Relaxed structures from a DFT study of a neutral Ge atom on Si's site in clean Si(001)-2×1, strained by −3.0% in its plane

They can include metastable forms and reference structures, such as a clean host or a free molecule. Learned potentials proposed many of the starting structures, and made any amorphous part.

A slab (GeH32Si223), relaxed in r2SCAN+rVV10 with the first 64 atoms held:
256
Lattice="14.9135 0 0 0 14.9135 0 0 0 32.5" pbc="T T F"
H 1.111 1.864 6
H 2.618 1.864 6
H 4.839 1.864 6
H 6.346 1.864 6
H 8.568 1.864 6
H 10.074 1.864 6
H 12.296 1.864 6
H 13.803 1.864 6
H 1.111 5.593 6
H 2.618 5.593 6
H 4.839 5.593 6
H 6.346 5.593 6
H 8.568 5.593 6
H 10.074 5.593 6
H 12.296 5.593 6
H 13.803 5.593 6
H 1.111 9.321 6
H 2.618 9.321 6
H 4.839 9.321 6
H 6.346 9.321 6
H 8.568 9.321 6
H 10.074 9.321 6
H 12.296 9.321 6
H 13.803 9.321 6
H 1.111 13.049 6
H 2.618 13.049 6
H 4.839 13.049 6
H 6.346 13.049 6
H 8.568 13.049 6
H 10.074 13.049 6
H 12.296 13.049 6
H 13.803 13.049 6
Si 0 1.864 6.993
Si 3.728 1.864 6.993
Si 7.457 1.864 6.993
Si 11.185 1.864 6.993
Si 0 5.593 6.993
Si 3.728 5.593 6.993
Si 7.457 5.593 6.993
Si 11.185 5.593 6.993
Si 0 9.321 6.993
Si 3.728 9.321 6.993
Si 7.457 9.321 6.993
Si 11.185 9.321 6.993
Si 0 13.049 6.993
Si 3.728 13.049 6.993
Si 7.457 13.049 6.993
Si 11.185 13.049 6.993
Si 0 0 8.38
Si 3.728 0 8.38
Si 7.457 0 8.38
Si 11.185 0 8.38
Si 0 3.728 8.38
Si 3.728 3.728 8.38
Si 7.457 3.728 8.38
Si 11.185 3.728 8.38
Si 0 7.457 8.38
Si 3.728 7.457 8.38
Si 7.457 7.457 8.38
Si 11.185 7.457 8.38
Si 0 11.185 8.38
Si 3.728 11.185 8.38
Si 7.457 11.185 8.38
Si 11.185 11.185 8.38
Si 1.864 -0.001 9.764
Si 5.593 0 9.772
Si 9.321 0 9.764
Si 13.05 -0.001 9.771
Si 1.864 3.728 9.764
Si 5.592 3.728 9.772
Si 9.321 3.728 9.764
Si 13.049 3.728 9.772
Si 1.864 7.457 9.764
Si 5.593 7.457 9.772
Si 9.321 7.457 9.764
Si 13.05 7.457 9.772
Si 1.864 11.186 9.764
Si 5.592 11.185 9.772
Si 9.321 11.185 9.764
Si 13.049 11.186 9.771
Si 1.863 1.863 11.148
Si 9.321 1.864 11.15
Si 1.864 5.593 11.149
Si 9.321 5.593 11.149
Si 1.863 9.322 11.148
Si 9.321 9.321 11.15
Si 5.593 1.864 11.163
Si 13.051 1.863 11.162
Si 5.592 5.593 11.163
Si 13.05 5.593 11.163
Si 5.593 9.321 11.163
Si 13.051 9.322 11.162
Si 1.864 13.049 11.15
Si 5.593 13.049 11.164
Si 9.321 13.049 11.15
Si 13.049 13.049 11.164
Si 0.008 1.863 12.546
Si 3.719 1.862 12.543
Si 7.465 1.864 12.546
Si 11.179 1.862 12.543
Si 0.008 5.592 12.546
Si 3.72 5.593 12.545
Si 7.465 5.592 12.545
Si 11.177 5.593 12.545
Si 0.008 9.321 12.546
Si 3.719 9.324 12.543
Si 7.465 9.321 12.546
Si 11.179 9.323 12.543
Si 0.008 13.049 12.546
Si 3.721 13.05 12.547
Si 7.465 13.049 12.546
Si 11.177 13.05 12.547
Si 0.009 -0.001 13.935
Si 3.71 0 13.936
Si 7.466 0 13.936
Si 11.167 0.001 13.936
Si 0.018 3.727 13.935
Si 3.716 3.726 13.931
Si 7.475 3.729 13.935
Si 11.179 3.726 13.931
Si 0.009 7.457 13.935
Si 3.707 7.46 13.931
Si 7.466 7.456 13.935
Si 11.17 7.46 13.931
Si 0.018 11.185 13.936
Si 3.72 11.185 13.936
Si 7.475 11.185 13.936
Si 11.176 11.185 13.935
Si 5.588 0 15.299
Si 13.045 0 15.299
Si 5.593 3.724 15.293
Si 9.331 3.724 15.346
Si 13.055 3.728 15.298
Si 5.584 7.461 15.293
Si 9.319 7.461 15.346
Si 13.045 7.457 15.298
Si 5.598 11.185 15.3
Si 13.054 11.185 15.299
Si 1.859 0 15.352
Si 9.315 0 15.352
Si 1.87 3.728 15.351
Si 1.858 7.457 15.351
Si 1.87 11.185 15.352
Si 9.327 11.185 15.352
Si 5.592 1.865 16.68
Si 13.05 1.864 16.678
Si 5.565 5.593 16.659
Si 9.346 5.593 16.732
Si 13.052 5.592 16.678
Si 5.592 9.32 16.68
Si 13.05 9.321 16.678
Si 5.593 13.049 16.679
Si 13.049 13.049 16.679
Si 1.864 1.864 16.751
Si 9.321 1.865 16.753
Si 1.86 5.593 16.751
Si 1.864 9.321 16.751
Si 9.321 9.321 16.753
Si 1.864 13.049 16.752
Si 9.321 13.049 16.752
Si 3.765 1.861 18.105
Si 7.419 1.861 18.106
Si 11.223 1.861 18.104
Si 14.877 1.867 18.105
Si 3.759 5.595 18.104
Ge 7.419 5.592 18.106
Si 11.228 5.594 18.105
Si 14.876 5.591 18.105
Si 3.765 9.319 18.105
Si 7.42 9.33 18.107
Si 11.223 9.319 18.104
Si 14.877 9.324 18.105
Si 7.42 13.048 18.106
Si 14.877 13.048 18.105
Si 3.766 13.052 18.105
Si 11.222 13.051 18.105
Si 3.81 0 19.5
Si 11.266 -0.001 19.499
Si 14.879 0.001 19.49
Si 3.764 3.728 19.49
Si 7.376 3.702 19.52
Si 11.219 3.727 19.489
Si 14.832 3.729 19.499
Si 3.812 7.457 19.499
Si 7.425 7.484 19.513
Si 11.267 7.457 19.498
Si 14.88 7.458 19.49
Si 3.763 11.186 19.491
Si 7.375 11.189 19.501
Si 11.219 11.184 19.49
Si 14.832 11.185 19.499
Si 7.422 14.911 19.493
Si 1.887 0.002 20.773
Si 9.344 -0.001 20.774
Si 1.843 3.73 20.771
Si 9.303 3.721 20.779
Si 1.888 7.458 20.772
Si 9.35 7.46 20.781
Si 1.841 11.187 20.772
Si 9.299 11.183 20.773
Si 5.626 0.001 20.993
Si 13.083 0 20.99
Si 5.555 3.724 20.998
Si 13.015 3.727 20.99
Si 5.623 7.462 20.999
Si 13.083 7.457 20.99
Si 5.558 11.186 20.993
Si 13.015 11.184 20.99
Si 1.865 1.866 22.141
Si 1.864 5.594 22.141
Si 9.321 5.59 22.142
Si 1.865 9.323 22.142
Si 9.321 13.047 22.141
Si 1.863 13.051 22.142
Si 9.325 1.859 22.15
Si 9.325 9.323 22.15
Si 5.59 1.862 22.423
Si 13.049 1.864 22.417
Si 5.593 5.593 22.419
Si 13.049 5.592 22.415
Si 5.59 9.325 22.424
Si 13.049 9.321 22.416
Si 13.048 13.049 22.415
Si 5.591 13.05 22.419
Si 3.632 1.744 23.709
Si 11.095 1.743 23.711
Si 0.094 1.982 23.702
Si 7.55 1.985 23.709
Si 0.093 5.471 23.703
Si 7.551 5.476 23.705
Si 3.634 5.711 23.704
Si 11.092 5.711 23.704
Si 3.632 9.205 23.709
Si 11.096 9.204 23.712
Si 0.093 9.438 23.703
Si 7.55 9.444 23.709
Si 0.091 12.929 23.704
Si 7.551 12.933 23.702
Si 3.632 13.168 23.706
Si 11.091 13.169 23.703
Si 0.991 7.454 24.45
Si 8.451 0.002 24.453
Si 2.733 3.729 24.452
Si 10.195 3.728 24.453
Si 8.45 7.46 24.452
Si 2.729 11.187 24.453
Si 10.193 11.186 24.452
Si 0.991 14.911 24.45
Si 0.533 3.727 25.241
Si 7.994 3.732 25.243
Si 3.19 7.456 25.242
Si 10.65 7.455 25.242
Si 0.529 11.184 25.242
Si 7.992 11.191 25.244
Si 3.189 14.912 25.244
Si 10.651 14.91 25.246

A slab (GeH32Si223), relaxed in r2SCAN+rVV10 with the first 64 atoms held:
256
Lattice="14.9135 0 0 0 14.9135 0 0 0 32.5" pbc="T T F"
H 1.111 1.864 6
H 2.618 1.864 6
H 4.839 1.864 6
H 6.346 1.864 6
H 8.568 1.864 6
H 10.074 1.864 6
H 12.296 1.864 6
H 13.803 1.864 6
H 1.111 5.593 6
H 2.618 5.593 6
H 4.839 5.593 6
H 6.346 5.593 6
H 8.568 5.593 6
H 10.074 5.593 6
H 12.296 5.593 6
H 13.803 5.593 6
H 1.111 9.321 6
H 2.618 9.321 6
H 4.839 9.321 6
H 6.346 9.321 6
H 8.568 9.321 6
H 10.074 9.321 6
H 12.296 9.321 6
H 13.803 9.321 6
H 1.111 13.049 6
H 2.618 13.049 6
H 4.839 13.049 6
H 6.346 13.049 6
H 8.568 13.049 6
H 10.074 13.049 6
H 12.296 13.049 6
H 13.803 13.049 6
Si 0 1.864 6.993
Si 3.728 1.864 6.993
Si 7.457 1.864 6.993
Si 11.185 1.864 6.993
Si 0 5.593 6.993
Si 3.728 5.593 6.993
Si 7.457 5.593 6.993
Si 11.185 5.593 6.993
Si 0 9.321 6.993
Si 3.728 9.321 6.993
Si 7.457 9.321 6.993
Si 11.185 9.321 6.993
Si 0 13.049 6.993
Si 3.728 13.049 6.993
Si 7.457 13.049 6.993
Si 11.185 13.049 6.993
Si 0 0 8.38
Si 3.728 0 8.38
Si 7.457 0 8.38
Si 11.185 0 8.38
Si 0 3.728 8.38
Si 3.728 3.728 8.38
Si 7.457 3.728 8.38
Si 11.185 3.728 8.38
Si 0 7.457 8.38
Si 3.728 7.457 8.38
Si 7.457 7.457 8.38
Si 11.185 7.457 8.38
Si 0 11.185 8.38
Si 3.728 11.185 8.38
Si 7.457 11.185 8.38
Si 11.185 11.185 8.38
Si 1.864 -0.001 9.764
Si 5.592 0 9.772
Si 9.321 0 9.764
Si 13.049 -0.001 9.771
Si 1.864 3.728 9.764
Si 5.593 3.728 9.772
Si 9.321 3.728 9.764
Si 13.05 3.728 9.772
Si 1.864 7.457 9.764
Si 5.592 7.457 9.772
Si 9.321 7.457 9.764
Si 13.049 7.457 9.772
Si 1.864 11.186 9.764
Si 5.593 11.185 9.772
Si 9.321 11.185 9.764
Si 13.05 11.186 9.771
Si 1.863 1.863 11.148
Si 9.321 1.864 11.149
Si 1.864 5.593 11.15
Si 9.321 5.593 11.15
Si 1.863 9.322 11.148
Si 9.321 9.321 11.149
Si 5.593 1.864 11.163
Si 13.051 1.863 11.162
Si 5.592 5.593 11.163
Si 13.05 5.593 11.163
Si 5.593 9.321 11.163
Si 13.051 9.322 11.162
Si 1.864 13.049 11.151
Si 5.593 13.049 11.164
Si 9.321 13.049 11.15
Si 13.049 13.049 11.164
Si 0.008 1.863 12.546
Si 3.718 1.862 12.543
Si 7.465 1.864 12.546
Si 11.179 1.862 12.543
Si 0.008 5.592 12.546
Si 3.72 5.593 12.545
Si 7.465 5.592 12.545
Si 11.178 5.593 12.545
Si 0.008 9.321 12.545
Si 3.719 9.324 12.543
Si 7.465 9.32 12.546
Si 11.179 9.324 12.543
Si 0.008 13.049 12.546
Si 3.721 13.05 12.547
Si 7.465 13.049 12.546
Si 11.177 13.049 12.547
Si 0.018 0 13.936
Si 3.72 0.001 13.936
Si 7.475 0 13.936
Si 11.176 0.001 13.935
Si 0.009 3.727 13.935
Si 3.707 3.726 13.931
Si 7.466 3.728 13.935
Si 11.17 3.726 13.931
Si 0.018 7.457 13.935
Si 3.716 7.46 13.931
Si 7.475 7.456 13.935
Si 11.179 7.46 13.931
Si 0.009 11.185 13.935
Si 3.71 11.185 13.936
Si 7.466 11.184 13.936
Si 11.167 11.185 13.936
Si 5.598 0.001 15.3
Si 13.054 0 15.299
Si 5.584 3.724 15.293
Si 9.319 3.724 15.346
Si 13.045 3.728 15.298
Si 5.593 7.461 15.293
Si 9.331 7.461 15.346
Si 13.054 7.457 15.298
Si 5.588 11.185 15.3
Si 13.045 11.185 15.299
Si 1.87 0 15.352
Si 9.327 0 15.352
Si 1.858 3.728 15.351
Si 1.87 7.457 15.351
Si 1.859 11.185 15.352
Si 9.315 11.185 15.352
Si 5.593 1.865 16.68
Si 13.05 1.864 16.679
Si 5.565 5.592 16.659
Si 9.346 5.592 16.732
Si 13.052 5.593 16.677
Si 5.592 9.32 16.68
Si 13.049 9.321 16.679
Si 5.593 13.049 16.679
Si 13.049 13.049 16.679
Si 1.864 1.864 16.752
Si 9.321 1.864 16.753
Si 1.86 5.593 16.751
Si 1.864 9.321 16.752
Si 9.321 9.32 16.753
Si 1.864 13.049 16.752
Si 9.321 13.049 16.752
Si 3.765 1.866 18.106
Si 7.42 1.856 18.107
Si 11.222 1.865 18.105
Si 14.877 1.863 18.105
Si 3.758 5.59 18.104
Ge 7.419 5.594 18.106
Si 11.228 5.59 18.104
Si 14.876 5.596 18.105
Si 3.765 9.324 18.105
Si 7.419 9.325 18.106
Si 11.222 9.323 18.105
Si 14.877 9.319 18.105
Si 3.765 13.047 18.105
Si 11.222 13.046 18.104
Si 7.42 13.052 18.106
Si 14.877 13.052 18.105
Si 3.763 0 19.491
Si 11.219 -0.001 19.49
Si 14.832 0.001 19.499
Si 3.812 3.728 19.499
Si 7.425 3.701 19.513
Si 11.267 3.727 19.498
Si 14.88 3.729 19.49
Si 3.764 7.457 19.49
Si 7.376 7.483 19.52
Si 11.219 7.456 19.489
Si 14.832 7.458 19.499
Si 3.81 11.185 19.5
Si 7.422 11.188 19.492
Si 11.266 11.185 19.499
Si 14.879 11.186 19.49
Si 7.375 14.91 19.501
Si 1.841 0.001 20.773
Si 1.888 3.73 20.772
Si 9.35 3.722 20.781
Si 1.842 7.458 20.772
Si 9.303 7.459 20.779
Si 1.887 11.187 20.772
Si 9.344 11.183 20.774
Si 9.299 14.911 20.773
Si 5.558 0 20.993
Si 13.015 0 20.99
Si 5.623 3.724 20.999
Si 13.083 3.729 20.99
Si 5.555 7.462 20.998
Si 13.015 7.457 20.99
Si 5.626 11.186 20.993
Si 13.083 11.185 20.99
Si 1.865 1.866 22.142
Si 9.326 1.857 22.149
Si 1.865 5.594 22.141
Si 9.32 5.591 22.144
Si 1.865 9.323 22.142
Si 9.325 9.322 22.148
Si 9.32 13.047 22.142
Si 1.864 13.051 22.142
Si 5.59 1.861 22.423
Si 13.049 1.865 22.416
Si 5.593 5.593 22.419
Si 13.049 5.593 22.415
Si 5.59 9.325 22.423
Si 13.049 9.321 22.416
Si 5.591 13.05 22.419
Si 13.048 13.049 22.415
Si 0.093 1.745 23.703
Si 7.551 1.745 23.706
Si 3.632 1.981 23.708
Si 11.097 1.983 23.711
Si 3.635 5.474 23.706
Si 11.093 5.477 23.705
Si 0.093 5.711 23.702
Si 7.55 5.713 23.708
Si 0.093 9.201 23.703
Si 7.551 9.205 23.706
Si 3.632 9.443 23.708
Si 11.095 9.444 23.71
Si 3.633 12.931 23.707
Si 11.091 12.932 23.703
Si 0.091 13.167 23.703
Si 7.55 13.17 23.706
Si 2.73 -0.001 24.453
Si 10.193 0.002 24.453
Si 0.992 3.728 24.45
Si 8.45 3.73 24.451
Si 2.734 7.457 24.451
Si 10.194 7.46 24.453
Si 0.991 11.185 24.451
Si 8.451 11.188 24.453
Si 0.529 -0.001 25.24
Si 7.992 0.001 25.244
Si 3.192 3.729 25.243
Si 10.65 3.732 25.242
Si 0.534 7.456 25.24
Si 7.993 7.46 25.243
Si 3.189 11.187 25.245
Si 10.652 11.19 25.246

A slab (GeH32Si223), relaxed in r2SCAN+rVV10 with the first 64 atoms held:
256
Lattice="14.9135 0 0 0 14.9135 0 0 0 32.5" pbc="T T F"
H 1.111 1.864 6
H 2.618 1.864 6
H 4.839 1.864 6
H 6.346 1.864 6
H 8.568 1.864 6
H 10.074 1.864 6
H 12.296 1.864 6
H 13.803 1.864 6
H 1.111 5.593 6
H 2.618 5.593 6
H 4.839 5.593 6
H 6.346 5.593 6
H 8.568 5.593 6
H 10.074 5.593 6
H 12.296 5.593 6
H 13.803 5.593 6
H 1.111 9.321 6
H 2.618 9.321 6
H 4.839 9.321 6
H 6.346 9.321 6
H 8.568 9.321 6
H 10.074 9.321 6
H 12.296 9.321 6
H 13.803 9.321 6
H 1.111 13.049 6
H 2.618 13.049 6
H 4.839 13.049 6
H 6.346 13.049 6
H 8.568 13.049 6
H 10.074 13.049 6
H 12.296 13.049 6
H 13.803 13.049 6
Si 0 1.864 6.993
Si 3.728 1.864 6.993
Si 7.457 1.864 6.993
Si 11.185 1.864 6.993
Si 0 5.593 6.993
Si 3.728 5.593 6.993
Si 7.457 5.593 6.993
Si 11.185 5.593 6.993
Si 0 9.321 6.993
Si 3.728 9.321 6.993
Si 7.457 9.321 6.993
Si 11.185 9.321 6.993
Si 0 13.049 6.993
Si 3.728 13.049 6.993
Si 7.457 13.049 6.993
Si 11.185 13.049 6.993
Si 0 0 8.38
Si 3.728 0 8.38
Si 7.457 0 8.38
Si 11.185 0 8.38
Si 0 3.728 8.38
Si 3.728 3.728 8.38
Si 7.457 3.728 8.38
Si 11.185 3.728 8.38
Si 0 7.457 8.38
Si 3.728 7.457 8.38
Si 7.457 7.457 8.38
Si 11.185 7.457 8.38
Si 0 11.185 8.38
Si 3.728 11.185 8.38
Si 7.457 11.185 8.38
Si 11.185 11.185 8.38
Si 1.864 0 9.765
Si 5.593 0 9.772
Si 9.321 0 9.765
Si 13.05 0 9.772
Si 1.864 3.729 9.765
Si 5.591 3.726 9.77
Si 9.322 3.726 9.762
Si 13.049 3.729 9.772
Si 1.864 7.457 9.765
Si 5.593 7.457 9.772
Si 9.321 7.457 9.765
Si 13.049 7.457 9.772
Si 1.864 11.185 9.765
Si 5.591 11.188 9.77
Si 9.322 11.188 9.762
Si 13.049 11.185 9.772
Si 9.325 5.589 11.146
Si 9.325 9.324 11.146
Si 1.864 1.864 11.15
Si 5.592 1.864 11.164
Si 9.321 1.864 11.151
Si 13.049 1.864 11.164
Si 1.864 5.593 11.151
Si 5.589 5.589 11.16
Si 13.049 5.593 11.165
Si 1.864 9.321 11.151
Si 5.589 9.324 11.159
Si 13.049 9.321 11.165
Si 1.864 13.049 11.15
Si 5.592 13.05 11.164
Si 9.321 13.05 11.151
Si 13.049 13.049 11.164
Si 0.008 1.864 12.547
Si 3.72 1.864 12.546
Si 7.465 1.86 12.547
Si 11.178 1.864 12.547
Si 0.008 5.592 12.547
Si 3.72 5.593 12.548
Si 7.465 5.566 12.529
Si 11.177 5.593 12.548
Si 0.008 9.321 12.547
Si 3.721 9.321 12.548
Si 7.464 9.346 12.529
Si 11.177 9.321 12.548
Si 0.008 13.049 12.547
Si 3.72 13.05 12.547
Si 7.465 13.053 12.547
Si 11.177 13.05 12.547
Si 0.009 0 13.936
Si 3.71 0 13.937
Si 7.466 0 13.937
Si 11.167 0 13.937
Si 0.018 3.728 13.937
Si 3.719 3.728 13.936
Si 7.475 3.722 13.937
Si 11.177 3.728 13.936
Si 0.009 7.456 13.937
Si 3.704 7.457 13.938
Ge 7.466 7.456 13.939
Si 11.174 7.457 13.938
Si 0.018 11.185 13.937
Si 3.719 11.186 13.936
Si 7.475 11.191 13.937
Si 11.177 11.186 13.936
Si 5.587 0 15.3
Si 13.045 0 15.3
Si 5.597 3.729 15.299
Si 13.055 3.728 15.3
Si 5.561 7.457 15.321
Si 13.048 7.456 15.302
Si 5.597 11.185 15.299
Si 13.055 11.185 15.3
Si 1.858 0 15.353
Si 9.316 0 15.353
Si 1.87 3.728 15.353
Si 9.327 3.729 15.352
Si 1.855 7.457 15.354
Si 9.343 7.457 15.373
Si 1.87 11.185 15.353
Si 9.327 11.185 15.352
Si 5.592 1.865 16.68
Si 13.05 1.864 16.68
Si 5.588 5.588 16.686
Si 13.05 5.592 16.681
Si 5.588 9.325 16.687
Si 13.05 9.321 16.681
Si 5.592 13.049 16.68
Si 13.049 13.049 16.68
Si 1.864 1.864 16.753
Si 9.321 1.865 16.753
Si 1.864 5.592 16.754
Si 9.326 5.588 16.76
Si 1.864 9.322 16.754
Si 9.326 9.325 16.76
Si 1.864 13.05 16.753
Si 9.321 13.049 16.753
Si 3.765 1.862 18.106
Si 7.42 1.867 18.106
Si 11.223 1.861 18.106
Si 14.877 1.867 18.106
Si 3.762 5.592 18.111
Si 7.42 5.591 18.106
Si 11.225 5.591 18.112
Si 14.877 5.59 18.107
Si 3.762 9.322 18.112
Si 7.42 9.323 18.107
Si 11.226 9.321 18.111
Si 14.877 9.325 18.107
Si 7.42 13.047 18.105
Si 14.877 13.048 18.106
Si 3.765 13.051 18.106
Si 11.222 13.051 18.106
Si 3.81 0 19.5
Si 7.423 0 19.491
Si 11.267 -0.001 19.5
Si 14.88 0.001 19.492
Si 3.76 3.726 19.495
Si 7.375 3.729 19.5
Si 11.221 3.725 19.496
Si 14.832 3.729 19.501
Si 3.81 7.457 19.501
Si 7.423 7.457 19.492
Si 11.268 7.456 19.501
Si 14.879 7.457 19.492
Si 3.76 11.188 19.496
Si 7.375 11.186 19.5
Si 11.222 11.187 19.495
Si 14.832 11.187 19.501
Si 1.887 0.001 20.774
Si 1.84 3.729 20.776
Si 9.298 3.725 20.774
Si 1.886 7.458 20.775
Si 9.344 7.454 20.774
Si 1.839 11.188 20.777
Si 9.298 11.183 20.773
Si 9.344 14.911 20.774
Si 5.627 0.001 20.991
Si 13.083 0 20.992
Si 5.559 3.729 20.992
Si 13.017 3.727 20.995
Si 5.626 7.458 20.992
Si 13.084 7.457 20.993
Si 5.559 11.186 20.992
Si 13.017 11.187 20.995
Si 1.864 1.865 22.144
Si 9.32 1.861 22.144
Si 1.863 5.594 22.144
Si 9.321 5.589 22.143
Si 1.863 9.323 22.143
Si 9.32 9.318 22.142
Si 9.321 13.046 22.142
Si 1.863 13.052 22.146
Si 5.593 1.865 22.417
Si 13.051 1.863 22.42
Si 5.592 5.593 22.418
Si 13.05 5.593 22.419
Si 5.593 9.322 22.417
Si 13.05 9.321 22.418
Si 5.592 13.05 22.418
Si 13.05 13.051 22.42
Si 3.636 1.747 23.705
Si 11.092 1.748 23.705
Si 0.094 1.98 23.708
Si 7.549 1.985 23.707
Si 0.093 5.472 23.707
Si 7.551 5.475 23.704
Si 3.635 5.713 23.705
Si 11.092 5.714 23.706
Si 3.635 9.204 23.705
Si 11.091 9.204 23.704
Si 0.093 9.437 23.706
Si 7.55 9.441 23.706
Si 0.093 12.93 23.71
Si 7.55 12.933 23.704
Si 3.636 13.17 23.706
Si 11.092 13.171 23.706
Si 10.191 11.188 24.449
Si 8.449 0.002 24.452
Si 2.736 3.729 24.452
Si 10.192 3.731 24.452
Si 0.993 7.454 24.452
Si 8.45 7.459 24.452
Si 2.735 11.187 24.451
Si 0.995 14.911 24.455
Si 3.196 0.002 25.244
Si 10.649 0.002 25.242
Si 0.536 3.726 25.244
Si 7.992 3.731 25.242
Si 3.193 7.458 25.242
Si 10.65 7.46 25.242
Si 0.535 11.183 25.243
Si 7.991 11.187 25.242
